Relaxed structures from a DFT study of an adatom of S on the Se face on free-standing monolayer MoSSe (Janus 2H)

They can include metastable forms and reference structures, such as a clean host or a free molecule. Learned potentials proposed many of the starting structures, and made any amorphous part.

A slab (Mo36S37Se36, charge +2), relaxed in r2SCAN+rVV10:
109
Lattice="19.4219 0 0 -9.7109 16.8198 0 0 0 19" pbc="T T F"
S -8.103 15.878 6.902
Se -0.005 1.871 8.869
Se 3.246 1.863 8.868
Se 6.472 1.867 8.87
Se 9.71 1.872 8.863
Se 12.949 1.868 8.863
Se 16.18 1.867 8.866
Se -1.618 4.67 8.863
Se 1.617 4.662 8.866
Se 4.856 4.673 8.862
Se 8.094 4.669 8.862
Se 11.326 4.67 8.862
Se 14.565 4.674 8.862
Se -3.241 7.473 8.86
Se 0 7.476 8.859
Se 3.239 7.472 8.858
Se 6.472 7.472 8.86
Se 9.711 7.476 8.862
Se 12.948 7.473 8.862
Se -4.857 10.28 8.863
Se -1.618 10.278 8.859
Se 1.616 10.277 8.857
Se 4.856 10.281 8.858
Se 8.095 10.274 8.86
Se 11.325 10.275 8.867
Se -6.474 13.076 8.869
Se -3.246 13.086 8.866
Se -0.002 13.085 8.858
Se 3.239 13.081 8.858
Se 6.475 13.082 8.862
Se 9.713 13.078 8.866
Se -4.856 15.896 8.868
Se -1.617 15.885 8.862
Se 1.615 15.885 8.86
Se 4.853 15.889 8.861
Se 8.09 15.889 8.866
Se -8.093 15.885 8.971
Mo 1.625 8.405 10.55
Mo 3.274 0.021 10.585
Mo 9.711 0.007 10.555
Mo 19.38 0.034 10.58
Mo 1.628 2.792 10.563
Mo 4.853 2.816 10.561
Mo 8.088 2.8 10.558
Mo 11.335 2.799 10.555
Mo 14.564 2.811 10.556
Mo 17.795 2.803 10.56
Mo -3.232 5.603 10.554
Mo -0.001 5.614 10.554
Mo 3.232 5.603 10.554
Mo 6.48 5.603 10.554
Mo 9.71 5.613 10.555
Mo 12.94 5.602 10.555
Mo -4.856 8.415 10.554
Mo -1.626 8.405 10.551
Mo 4.854 8.417 10.55
Mo 8.085 8.404 10.554
Mo 11.335 8.404 10.556
Mo -3.231 11.208 10.554
Mo -0.001 11.22 10.55
Mo 3.23 11.209 10.55
Mo 6.481 11.207 10.552
Mo 9.704 11.217 10.559
Mo 12.944 11.206 10.56
Mo -4.861 14.03 10.564
Mo -1.624 14.014 10.554
Mo 1.624 14.012 10.551
Mo 4.853 14.025 10.552
Mo 8.086 14.012 10.56
Mo 11.338 13.962 10.58
Mo -3.227 16.811 10.561
Mo 3.228 16.816 10.554
Mo 6.474 16.811 10.56
S -0.007 1.891 12.093
S 3.247 1.887 12.098
S 6.474 1.869 12.075
S 9.712 1.87 12.073
S 12.948 1.867 12.072
S 16.178 1.868 12.075
S -1.619 4.676 12.073
S 1.616 4.673 12.071
S 4.857 4.681 12.075
S 8.094 4.672 12.073
S 11.326 4.67 12.072
S 14.565 4.676 12.072
S -3.239 7.474 12.071
S 0 7.479 12.067
S 3.238 7.475 12.068
S 6.469 7.474 12.07
S 9.709 7.476 12.072
S 12.95 7.472 12.072
S -4.852 10.276 12.073
S -1.615 10.276 12.068
S 1.616 10.277 12.066
S 4.854 10.28 12.068
S 8.089 10.271 12.074
S 11.325 10.272 12.075
S -6.458 13.065 12.093
S -3.237 13.08 12.072
S 0.001 13.083 12.069
S 3.238 13.079 12.068
S 6.467 13.078 12.069
S 9.696 13.069 12.089
S -8.096 15.883 12.055
S -4.835 15.885 12.098
S -1.61 15.882 12.076
S 1.615 15.882 12.07
S 4.847 15.885 12.074
S 8.074 15.879 12.089

A slab (Mo36S37Se36, charge +2, net moment 2 μB), relaxed in r2SCAN+rVV10:
109
Lattice="19.4219 0 0 -9.7109 16.8198 0 0 0 19" pbc="T T F"
S -8.127 15.859 6.901
Se -0.007 1.873 8.865
Se 3.244 1.868 8.868
Se 6.474 1.868 8.87
Se 9.71 1.87 8.864
Se 12.948 1.869 8.864
Se 16.18 1.869 8.867
Se -1.62 4.672 8.865
Se 1.617 4.663 8.868
Se 4.856 4.673 8.864
Se 8.094 4.671 8.864
Se 11.327 4.671 8.863
Se 14.564 4.673 8.864
Se -3.24 7.474 8.862
Se -0.001 7.475 8.86
Se 3.237 7.473 8.861
Se 6.473 7.473 8.861
Se 9.711 7.475 8.864
Se 12.947 7.473 8.864
Se -4.857 10.278 8.865
Se -1.619 10.278 8.86
Se 1.616 10.277 8.86
Se 4.856 10.28 8.859
Se 8.095 10.275 8.862
Se 11.328 10.274 8.867
Se -6.474 13.074 8.865
Se -3.245 13.085 8.868
Se -0.002 13.084 8.861
Se 3.238 13.082 8.859
Se 6.476 13.083 8.86
Se 9.714 13.075 8.864
Se -4.853 15.892 8.868
Se -1.617 15.886 8.864
Se 1.617 15.886 8.861
Se 4.853 15.889 8.861
Se 8.089 15.892 8.865
Se -8.102 15.878 8.972
Mo 3.278 0.025 10.581
Mo 9.712 0.001 10.556
Mo 12.944 -0.001 10.555
Mo 19.379 0.033 10.579
Mo 1.619 2.792 10.563
Mo 4.853 2.81 10.562
Mo 8.093 2.804 10.559
Mo 11.33 2.803 10.557
Mo 14.564 2.806 10.558
Mo 17.8 2.805 10.56
Mo -3.238 5.606 10.556
Mo -0.002 5.609 10.556
Mo 3.238 5.606 10.556
Mo 6.475 5.606 10.556
Mo 9.712 5.607 10.557
Mo 12.944 5.605 10.557
Mo -4.856 8.409 10.556
Mo -1.621 8.409 10.553
Mo 1.619 8.408 10.552
Mo 4.856 8.411 10.552
Mo 8.089 8.408 10.555
Mo 11.33 8.406 10.558
Mo -3.236 11.21 10.556
Mo -0.001 11.215 10.553
Mo 3.235 11.212 10.552
Mo 6.477 11.212 10.552
Mo 9.707 11.211 10.56
Mo 12.947 11.21 10.561
Mo -4.863 14.022 10.563
Mo -1.62 14.018 10.556
Mo 1.62 14.016 10.552
Mo 4.856 14.02 10.552
Mo 8.092 14.017 10.556
Mo 11.336 13.962 10.579
Mo -3.232 16.813 10.562
Mo 6.47 16.817 10.56
S -0.009 1.89 12.099
S 3.247 1.884 12.099
S 6.475 1.869 12.078
S 9.712 1.87 12.077
S 12.947 1.867 12.076
S 16.178 1.869 12.08
S -1.619 4.676 12.078
S 1.616 4.671 12.075
S 4.857 4.68 12.079
S 8.094 4.673 12.077
S 11.327 4.67 12.077
S 14.564 4.675 12.077
S -3.239 7.474 12.075
S -0.001 7.479 12.074
S 3.239 7.476 12.073
S 6.471 7.475 12.075
S 9.708 7.476 12.076
S 12.949 7.472 12.077
S -4.853 10.276 12.078
S -1.616 10.277 12.074
S 1.617 10.277 12.071
S 4.855 10.281 12.071
S 8.09 10.274 12.077
S 11.326 10.272 12.08
S -6.459 13.065 12.099
S -3.238 13.08 12.075
S 0.001 13.083 12.073
S 3.24 13.081 12.071
S 6.471 13.08 12.073
S 9.697 13.07 12.092
S -8.096 15.883 12.056
S -4.838 15.886 12.098
S -1.61 15.883 12.08
S 1.617 15.882 12.075
S 4.85 15.886 12.077
S 8.076 15.88 12.092

A slab (Mo36S37Se36, charge +1, net moment 1 μB), relaxed in r2SCAN+rVV10:
109
Lattice="19.4219 0 0 -9.7109 16.8198 0 0 0 19" pbc="T T F"
S 8.078 15.881 6.9
Se 0.008 1.867 8.869
Se 3.237 1.868 8.874
Se 6.474 1.87 8.869
Se 9.712 1.868 8.869
Se 12.945 1.868 8.872
Se 16.179 1.871 8.87
Se -1.619 4.664 8.87
Se 1.62 4.674 8.868
Se 4.857 4.67 8.869
Se 8.091 4.67 8.869
Se 11.329 4.672 8.868
Se 14.567 4.671 8.867
Se -3.236 7.475 8.865
Se 0.001 7.473 8.865
Se 3.236 7.473 8.867
Se 6.474 7.475 8.868
Se 9.711 7.473 8.867
Se 12.946 7.474 8.865
Se -4.854 10.278 8.864
Se -1.619 10.278 8.865
Se 1.619 10.28 8.866
Se 4.856 10.275 8.866
Se 8.09 10.276 8.87
Se 11.33 10.278 8.866
Se -6.48 13.085 8.869
Se -3.238 13.084 8.865
Se 0.002 13.082 8.866
Se 3.239 13.083 8.869
Se 6.476 13.076 8.868
Se 9.71 13.075 8.868
Se -8.09 15.893 8.869
Se -4.853 15.885 8.868
Se -1.62 15.885 8.868
Se 1.617 15.888 8.867
Se 4.852 15.89 8.869
Se 8.09 15.885 8.973
Mo 0.039 0.022 10.581
Mo 6.475 0.003 10.561
Mo 16.143 0.031 10.579
Mo -1.614 2.794 10.564
Mo 1.616 2.812 10.564
Mo 4.854 2.802 10.563
Mo 8.096 2.801 10.561
Mo 11.329 2.808 10.561
Mo 14.564 2.806 10.563
Mo -3.238 5.611 10.558
Mo -0.002 5.604 10.558
Mo 3.241 5.605 10.56
Mo 6.474 5.61 10.56
Mo 9.707 5.604 10.559
Mo 12.951 5.605 10.558
Mo -1.615 8.407 10.556
Mo 1.618 8.414 10.557
Mo 4.852 8.406 10.559
Mo 8.096 8.406 10.56
Mo 11.33 8.413 10.557
Mo 14.563 8.407 10.556
Mo -6.47 11.21 10.557
Mo -3.237 11.217 10.556
Mo -0.003 11.211 10.557
Mo 3.241 11.209 10.558
Mo 6.468 11.215 10.562
Mo 9.712 11.208 10.561
Mo -8.098 14.025 10.563
Mo -4.858 14.015 10.558
Mo -1.615 14.013 10.558
Mo 1.618 14.022 10.558
Mo 4.855 14.015 10.563
Mo 8.098 13.964 10.578
Mo -6.467 16.812 10.564
Mo -0.005 16.817 10.56
Mo 3.236 16.813 10.563
S 0.008 1.885 12.1
S 3.237 1.868 12.082
S 6.475 1.869 12.082
S 9.712 1.867 12.082
S 12.944 1.869 12.082
S 16.179 1.888 12.096
S -1.62 4.672 12.078
S 1.619 4.679 12.083
S 4.857 4.672 12.082
S 8.091 4.671 12.081
S 11.329 4.675 12.08
S 14.567 4.676 12.08
S -3.237 7.477 12.077
S 0.001 7.475 12.078
S 3.235 7.475 12.079
S 6.474 7.476 12.08
S 9.713 7.474 12.079
S 12.947 7.475 12.078
S -4.854 10.277 12.077
S -1.62 10.277 12.077
S 1.618 10.28 12.078
S 4.853 10.274 12.081
S 8.091 10.275 12.08
S 11.333 10.276 12.079
S -6.475 13.08 12.077
S -3.237 13.082 12.079
S 0.001 13.08 12.079
S 3.234 13.08 12.078
S 6.462 13.069 12.094
S 9.725 13.066 12.095
S -8.074 15.883 12.099
S -4.849 15.882 12.083
S -1.62 15.883 12.081
S 1.613 15.885 12.083
S 4.839 15.88 12.095
S 8.091 15.883 12.057

A slab (Mo36S37Se36), relaxed in r2SCAN+rVV10:
109
Lattice="19.4219 0 0 -9.7109 16.8198 0 0 0 19" pbc="T T F"
S 8.089 15.886 6.898
Se 0.007 1.869 8.874
Se 3.238 1.869 8.876
Se 6.474 1.869 8.87
Se 9.712 1.87 8.869
Se 12.948 1.869 8.874
Se 16.18 1.87 8.873
Se -1.618 4.666 8.872
Se 1.62 4.672 8.87
Se 4.856 4.671 8.87
Se 8.093 4.672 8.87
Se 11.329 4.672 8.87
Se 14.566 4.673 8.869
Se -3.237 7.474 8.866
Se 0 7.474 8.866
Se 3.238 7.474 8.868
Se 6.475 7.475 8.87
Se 9.71 7.475 8.87
Se 12.947 7.475 8.868
Se -4.856 10.279 8.866
Se -1.618 10.278 8.865
Se 1.62 10.279 8.866
Se 4.856 10.277 8.869
Se 8.093 10.278 8.875
Se 11.329 10.277 8.87
Se -6.478 13.085 8.872
Se -3.237 13.082 8.866
Se 0.002 13.083 8.865
Se 3.243 13.085 8.871
Se 6.477 13.076 8.874
Se 9.71 13.075 8.874
Se -8.088 15.89 8.874
Se -4.854 15.886 8.87
Se -1.618 15.886 8.868
Se 1.618 15.886 8.868
Se 4.852 15.89 8.873
Se 8.095 15.885 8.976
Mo 0.042 0.023 10.582
Mo 6.475 0 10.56
Mo 9.711 0 10.559
Mo 16.145 0.023 10.581
Mo -1.617 2.798 10.568
Mo 1.617 2.81 10.566
Mo 4.858 2.804 10.563
Mo 8.093 2.803 10.561
Mo 11.329 2.804 10.562
Mo 14.569 2.809 10.565
Mo -3.238 5.607 10.559
Mo 0.002 5.607 10.559
Mo 3.238 5.607 10.56
Mo 6.474 5.606 10.561
Mo 9.712 5.606 10.561
Mo 12.948 5.607 10.56
Mo -4.854 8.41 10.557
Mo -1.618 8.409 10.556
Mo 1.618 8.41 10.557
Mo 4.855 8.409 10.56
Mo 8.093 8.408 10.562
Mo 11.33 8.409 10.56
Mo -6.473 11.211 10.559
Mo -3.237 11.213 10.556
Mo 0.001 11.214 10.556
Mo 3.238 11.212 10.559
Mo 6.468 11.211 10.565
Mo 9.717 11.211 10.566
Mo -8.095 14.018 10.568
Mo -4.853 14.017 10.559
Mo -1.618 14.016 10.556
Mo 1.618 14.018 10.558
Mo 4.86 14.019 10.566
Mo 8.094 13.969 10.582
Mo -6.469 16.815 10.566
Mo 3.234 16.815 10.564
S 0.006 1.886 12.102
S 3.24 1.87 12.086
S 6.476 1.868 12.085
S 9.711 1.868 12.084
S 12.947 1.87 12.084
S 16.18 1.885 12.101
S -1.618 4.674 12.082
S 1.62 4.679 12.086
S 4.856 4.673 12.085
S 8.093 4.672 12.083
S 11.33 4.673 12.084
S 14.566 4.678 12.085
S -3.236 7.476 12.081
S 0 7.477 12.08
S 3.236 7.476 12.081
S 6.473 7.474 12.084
S 9.712 7.474 12.084
S 12.95 7.476 12.082
S -4.853 10.278 12.08
S -1.618 10.279 12.078
S 1.618 10.279 12.08
S 4.851 10.274 12.085
S 8.092 10.276 12.086
S 11.334 10.275 12.085
S -6.47 13.081 12.082
S -3.235 13.081 12.08
S 0 13.081 12.08
S 3.236 13.082 12.081
S 6.462 13.068 12.1
S 9.724 13.068 12.102
S -8.073 15.881 12.102
S -4.848 15.882 12.085
S -1.618 15.883 12.081
S 1.614 15.883 12.084
S 4.838 15.881 12.101
S 8.094 15.886 12.065

A slab (Mo36S37Se36), relaxed in HSE06:
109
Lattice="19.289 0 0 -9.6445 16.7047 0 0 0 19" pbc="T T F"
S 8.037 15.777 6.903
Se 0.007 1.86 8.884
Se 3.217 1.857 8.889
Se 6.43 1.857 8.886
Se 9.644 1.857 8.886
Se 12.858 1.857 8.889
Se 16.067 1.86 8.884
Se -1.607 4.636 8.886
Se 1.61 4.642 8.883
Se 4.824 4.64 8.885
Se 8.037 4.64 8.886
Se 11.251 4.64 8.886
Se 14.465 4.642 8.884
Se -3.215 7.424 8.881
Se 0 7.424 8.881
Se 3.216 7.424 8.883
Se 6.431 7.424 8.886
Se 9.644 7.424 8.886
Se 12.859 7.424 8.884
Se -4.823 10.209 8.881
Se -1.607 10.208 8.881
Se 1.608 10.209 8.881
Se 4.822 10.206 8.884
Se 8.038 10.207 8.889
Se 11.253 10.206 8.884
Se -6.433 12.995 8.886
Se -3.215 12.993 8.881
Se 0.001 12.993 8.881
Se 3.219 12.995 8.886
Se 6.43 12.985 8.885
Se 9.645 12.984 8.885
Se -8.03 15.781 8.884
Se -4.819 15.777 8.884
Se -1.607 15.778 8.883
Se 1.605 15.777 8.884
Se 4.815 15.781 8.885
Se 8.037 15.777 8.982
Mo 0.039 0.022 10.581
Mo 6.431 0 10.567
Mo 9.643 0 10.567
Mo 16.035 0.023 10.581
Mo 1.606 2.79 10.57
Mo 4.824 2.785 10.569
Mo 8.037 2.784 10.568
Mo 11.25 2.785 10.569
Mo 14.468 2.79 10.57
Mo 17.682 2.78 10.571
Mo -3.216 5.569 10.565
Mo 0.002 5.569 10.565
Mo 3.216 5.569 10.567
Mo 6.43 5.568 10.568
Mo 9.645 5.568 10.569
Mo 12.859 5.569 10.567
Mo -4.821 8.353 10.564
Mo -1.607 8.352 10.563
Mo 1.607 8.353 10.564
Mo 4.822 8.351 10.567
Mo 8.037 8.35 10.569
Mo 11.253 8.351 10.567
Mo -6.429 11.135 10.566
Mo -3.215 11.136 10.563
Mo 0.001 11.137 10.563
Mo 3.215 11.135 10.565
Mo 6.424 11.134 10.57
Mo 9.651 11.134 10.571
Mo -4.82 13.921 10.565
Mo -1.607 13.92 10.564
Mo 1.606 13.921 10.565
Mo 4.826 13.923 10.571
Mo 8.037 13.876 10.581
Mo 11.248 13.923 10.571
Mo -6.425 16.7 10.57
Mo 3.21 16.7 10.57
S 0.006 1.872 12.096
S 3.216 1.857 12.083
S 6.431 1.856 12.084
S 9.644 1.856 12.084
S 12.858 1.857 12.083
S 16.069 1.872 12.097
S -1.607 4.641 12.08
S 1.608 4.646 12.084
S 4.823 4.641 12.084
S 8.037 4.64 12.084
S 11.252 4.641 12.084
S 14.466 4.646 12.084
S -3.214 7.425 12.08
S 0 7.425 12.08
S 3.214 7.425 12.082
S 6.429 7.424 12.084
S 9.646 7.424 12.085
S 12.861 7.425 12.082
S -4.82 10.208 12.08
S -1.607 10.208 12.079
S 1.606 10.208 12.08
S 4.818 10.205 12.084
S 8.037 10.207 12.084
S 11.257 10.205 12.085
S -6.428 12.992 12.08
S -3.214 12.991 12.08
S -0.001 12.991 12.08
S 3.214 12.992 12.08
S 6.419 12.98 12.097
S 9.656 12.98 12.097
S -8.02 15.774 12.097
S -4.816 15.774 12.084
S -1.607 15.775 12.082
S 1.602 15.774 12.084
S 4.806 15.774 12.097
S 8.037 15.777 12.059

A slab (Mo36S37Se36, charge -1, net moment 1 μB), relaxed in r2SCAN+rVV10:
109
Lattice="19.4219 0 0 -9.7109 16.8198 0 0 0 19" pbc="T T F"
S 8.099 15.882 6.802
Se 8.095 15.886 8.945
Se 0.002 1.868 8.958
Se 3.237 1.868 8.968
Se 6.474 1.87 8.966
Se 9.713 1.87 8.965
Se 12.951 1.869 8.966
Se 16.186 1.868 8.958
Se -1.617 4.665 8.964
Se 1.617 4.671 8.965
Se 4.856 4.671 8.966
Se 8.094 4.673 8.967
Se 11.331 4.672 8.965
Se 14.571 4.672 8.964
Se -3.235 7.476 8.963
Se 0.001 7.476 8.963
Se 3.238 7.476 8.965
Se 6.477 7.477 8.965
Se 9.712 7.477 8.965
Se 12.95 7.476 8.966
Se -4.854 10.28 8.964
Se -1.617 10.279 8.963
Se 1.62 10.28 8.962
Se 4.858 10.282 8.963
Se 8.095 10.282 8.966
Se 11.331 10.283 8.965
Se -6.479 13.087 8.965
Se -3.237 13.082 8.964
Se 0.002 13.082 8.962
Se 3.245 13.087 8.962
Se 6.478 13.084 8.956
Se 9.711 13.084 8.958
Se -8.092 15.887 8.959
Se -4.857 15.885 8.966
Se -1.618 15.886 8.965
Se 1.622 15.885 8.963
Se 4.858 15.888 8.956
Mo 3.242 0.001 10.659
Mo 6.475 -0.001 10.656
Mo 9.713 -0.001 10.655
Mo 12.946 0.002 10.656
Mo -1.617 2.8 10.656
Mo 1.622 2.807 10.658
Mo 4.856 2.804 10.658
Mo 8.094 2.803 10.656
Mo 11.331 2.804 10.656
Mo 14.565 2.807 10.657
Mo -3.234 5.609 10.654
Mo 0 5.609 10.655
Mo 3.236 5.608 10.656
Mo 6.474 5.608 10.656
Mo 9.713 5.608 10.656
Mo 12.952 5.608 10.655
Mo -4.852 8.412 10.654
Mo -1.617 8.411 10.654
Mo 1.619 8.412 10.653
Mo 4.855 8.412 10.654
Mo 8.094 8.411 10.656
Mo 11.333 8.412 10.656
Mo -6.47 11.215 10.655
Mo -3.235 11.214 10.654
Mo 0.001 11.214 10.652
Mo 3.237 11.215 10.652
Mo 6.474 11.211 10.656
Mo 9.714 11.211 10.657
Mo -8.094 14.019 10.656
Mo -4.854 14.015 10.655
Mo -1.617 14.016 10.654
Mo 1.62 14.015 10.652
Mo 4.86 14.019 10.653
Mo 8.094 14.029 10.662
Mo 6.486 16.814 10.662
Mo 9.703 16.815 10.663
S 0.001 1.868 12.18
S 3.237 1.869 12.18
S 6.476 1.868 12.179
S 9.713 1.868 12.178
S 12.951 1.869 12.178
S 16.186 1.868 12.179
S -1.617 4.67 12.177
S 1.618 4.676 12.179
S 4.855 4.674 12.179
S 8.094 4.673 12.178
S 11.333 4.674 12.178
S 14.57 4.675 12.179
S -3.234 7.477 12.177
S 0.001 7.478 12.177
S 3.236 7.478 12.177
S 6.474 7.478 12.177
S 9.714 7.478 12.178
S 12.952 7.478 12.178
S -4.852 10.28 12.178
S -1.616 10.28 12.176
S 1.619 10.28 12.175
S 4.854 10.281 12.177
S 8.094 10.281 12.178
S 11.334 10.28 12.179
S -6.475 13.084 12.177
S -3.234 13.081 12.177
S 0.002 13.081 12.176
S 3.241 13.084 12.174
S 6.476 13.084 12.178
S 9.711 13.084 12.179
S -8.092 15.886 12.18
S -4.853 15.883 12.18
S -1.616 15.883 12.177
S 1.62 15.883 12.177
S 4.858 15.886 12.177
S 8.094 15.886 12.198

A slab (Mo36S37Se36, charge -2), relaxed in r2SCAN+rVV10:
109
Lattice="19.4219 0 0 -9.7109 16.8198 0 0 0 19" pbc="T T F"
S 9.214 15.238 6.765
Se 8.193 15.828 8.711
Se 16.188 1.833 9.018
Se -0.017 1.868 8.971
Se 3.233 1.86 8.991
Se 6.473 1.867 9.004
Se 9.716 1.868 9.011
Se 12.956 1.865 9.023
Se -1.626 4.661 9
Se 1.61 4.668 8.991
Se 4.853 4.67 8.997
Se 8.094 4.672 9.006
Se 11.333 4.669 9.011
Se 14.571 4.661 9.009
Se -3.237 7.47 9.001
Se -0.003 7.476 8.993
Se 3.236 7.477 8.994
Se 6.475 7.479 8.997
Se 9.713 7.478 9.004
Se 12.95 7.472 9.004
Se -4.852 10.277 8.996
Se -1.617 10.278 8.995
Se 1.617 10.282 8.993
Se 4.855 10.288 8.991
Se 8.099 10.287 8.99
Se 11.333 10.28 8.993
Se -6.473 13.082 8.979
Se -3.234 13.081 8.996
Se 0.004 13.085 9.001
Se 3.243 13.095 9
Se 6.466 13.098 8.972
Se 9.711 13.074 8.959
Se -8.085 15.889 8.959
Se -4.855 15.882 8.993
Se -1.614 15.886 9.004
Se 1.631 15.888 9.009
Se 4.888 15.901 9.018
Mo 8.104 14.071 10.627
Mo 9.67 16.784 10.627
Mo 1.616 2.795 10.672
Mo 4.849 2.802 10.688
Mo 8.09 2.802 10.696
Mo 11.33 2.803 10.705
Mo 14.568 2.807 10.711
Mo 17.794 2.799 10.689
Mo -3.234 5.607 10.695
Mo -0.005 5.609 10.683
Mo 3.231 5.607 10.682
Mo 6.47 5.609 10.688
Mo 9.711 5.61 10.696
Mo 12.952 5.608 10.698
Mo -4.852 8.411 10.69
Mo -1.617 8.411 10.686
Mo 1.616 8.412 10.682
Mo 4.852 8.416 10.682
Mo 8.091 8.417 10.688
Mo 11.335 8.414 10.691
Mo -6.47 11.215 10.68
Mo -3.234 11.212 10.685
Mo 0 11.212 10.686
Mo 3.232 11.217 10.683
Mo 6.48 11.22 10.672
Mo 9.718 11.209 10.687
Mo -4.854 14.013 10.68
Mo -1.618 14.013 10.69
Mo 1.62 14.014 10.695
Mo 4.855 14.027 10.689
Mo 11.325 14.019 10.657
Mo -6.467 16.817 10.687
Mo -3.238 16.813 10.691
Mo 0.001 16.816 10.698
Mo 3.235 16.817 10.711
Mo 6.491 16.81 10.76
S -0.005 1.836 12.178
S 3.224 1.865 12.204
S 6.466 1.865 12.211
S 9.707 1.866 12.221
S 12.949 1.869 12.229
S 16.191 1.874 12.235
S -1.613 4.668 12.211
S 1.611 4.663 12.198
S 4.847 4.673 12.207
S 8.087 4.675 12.214
S 11.33 4.677 12.221
S 14.571 4.68 12.225
S -3.232 7.479 12.213
S 0.001 7.476 12.207
S 3.234 7.478 12.204
S 6.469 7.483 12.207
S 9.71 7.485 12.211
S 12.952 7.481 12.216
S -4.854 10.284 12.208
S -1.617 10.278 12.209
S 1.618 10.278 12.207
S 4.86 10.291 12.198
S 8.089 10.292 12.204
S 11.337 10.288 12.21
S -6.485 13.089 12.194
S -3.24 13.078 12.208
S -0.001 13.077 12.213
S 3.243 13.079 12.211
S 6.5 13.103 12.178
S 9.698 13.109 12.172
S -8.122 15.884 12.172
S -4.859 15.874 12.21
S -1.621 15.879 12.216
S 1.615 15.878 12.225
S 4.854 15.878 12.235
S 8.115 15.873 12.213

A slab (Mo36S37Se36, charge -2), relaxed in r2SCAN+rVV10:
109
Lattice="19.4219 0 0 -9.7109 16.8198 0 0 0 19" pbc="T T F"
S 8.103 15.887 6.688
Se 8.098 15.887 8.875
Se 0.002 1.862 9.009
Se 3.238 1.868 9.025
Se 6.476 1.87 9.027
Se 9.717 1.87 9.027
Se 12.954 1.869 9.025
Se 16.19 1.862 9.01
Se -1.615 4.66 9.021
Se 1.616 4.669 9.024
Se 4.858 4.671 9.027
Se 8.096 4.673 9.03
Se 11.334 4.672 9.027
Se 14.576 4.67 9.023
Se -3.232 7.476 9.025
Se 0.002 7.476 9.025
Se 3.24 7.477 9.028
Se 6.479 7.479 9.027
Se 9.714 7.479 9.027
Se 12.953 7.477 9.028
Se -4.851 10.281 9.025
Se -1.614 10.28 9.026
Se 1.622 10.281 9.025
Se 4.86 10.287 9.024
Se 8.097 10.283 9.025
Se 11.334 10.287 9.024
Se -6.48 13.089 9.021
Se -3.234 13.082 9.025
Se 0.006 13.082 9.025
Se 3.252 13.089 9.022
Se 6.484 13.089 9.009
Se 9.709 13.088 9.01
Se -8.096 15.889 9.009
Se -4.857 15.883 9.023
Se -1.614 15.885 9.028
Se 1.628 15.883 9.023
Se 4.866 15.889 9.009
Mo 3.248 0.008 10.715
Mo 12.944 0.009 10.715
Mo -1.615 2.797 10.709
Mo 1.632 2.806 10.715
Mo 4.858 2.803 10.718
Mo 8.096 2.802 10.717
Mo 11.335 2.804 10.718
Mo 14.559 2.807 10.715
Mo -3.229 5.607 10.715
Mo -0.001 5.607 10.715
Mo 3.236 5.609 10.717
Mo 6.476 5.609 10.717
Mo 9.717 5.609 10.717
Mo 12.957 5.609 10.716
Mo -4.849 8.412 10.716
Mo -1.614 8.412 10.715
Mo 1.62 8.412 10.716
Mo 4.856 8.415 10.717
Mo 8.096 8.413 10.718
Mo 11.337 8.415 10.716
Mo -6.468 11.218 10.715
Mo -3.232 11.213 10.715
Mo 0.003 11.213 10.715
Mo 3.239 11.218 10.715
Mo 6.482 11.205 10.715
Mo 9.712 11.204 10.715
Mo -8.095 14.021 10.709
Mo -4.854 14.014 10.715
Mo -1.614 14.015 10.716
Mo 1.625 14.014 10.715
Mo 4.866 14.022 10.709
Mo 8.096 14.106 10.702
Mo -3.235 16.816 10.716
Mo 0.006 16.816 10.716
Mo 6.555 16.776 10.701
Mo 9.64 16.777 10.702
S -0.001 1.844 12.219
S 16.193 1.843 12.217
S 3.238 1.868 12.239
S 6.477 1.866 12.238
S 9.716 1.866 12.238
S 12.954 1.869 12.239
S -1.615 4.662 12.235
S 1.616 4.672 12.238
S 4.855 4.674 12.238
S 8.096 4.673 12.238
S 11.337 4.675 12.238
S 14.576 4.672 12.239
S -3.231 7.476 12.238
S 0.002 7.476 12.238
S 3.237 7.479 12.239
S 6.475 7.48 12.238
S 9.718 7.48 12.238
S 12.956 7.479 12.239
S -4.85 10.281 12.238
S -1.614 10.28 12.239
S 1.621 10.282 12.238
S 4.858 10.286 12.239
S 8.097 10.283 12.239
S 11.336 10.285 12.239
S -6.48 13.089 12.235
S -3.234 13.081 12.238
S 0.005 13.081 12.238
S 3.251 13.089 12.235
S 6.498 13.101 12.218
S 9.695 13.101 12.218
S -8.113 15.894 12.218
S -4.855 15.882 12.239
S -1.614 15.882 12.239
S 1.626 15.882 12.239
S 4.885 15.896 12.217
S 8.097 15.887 12.312
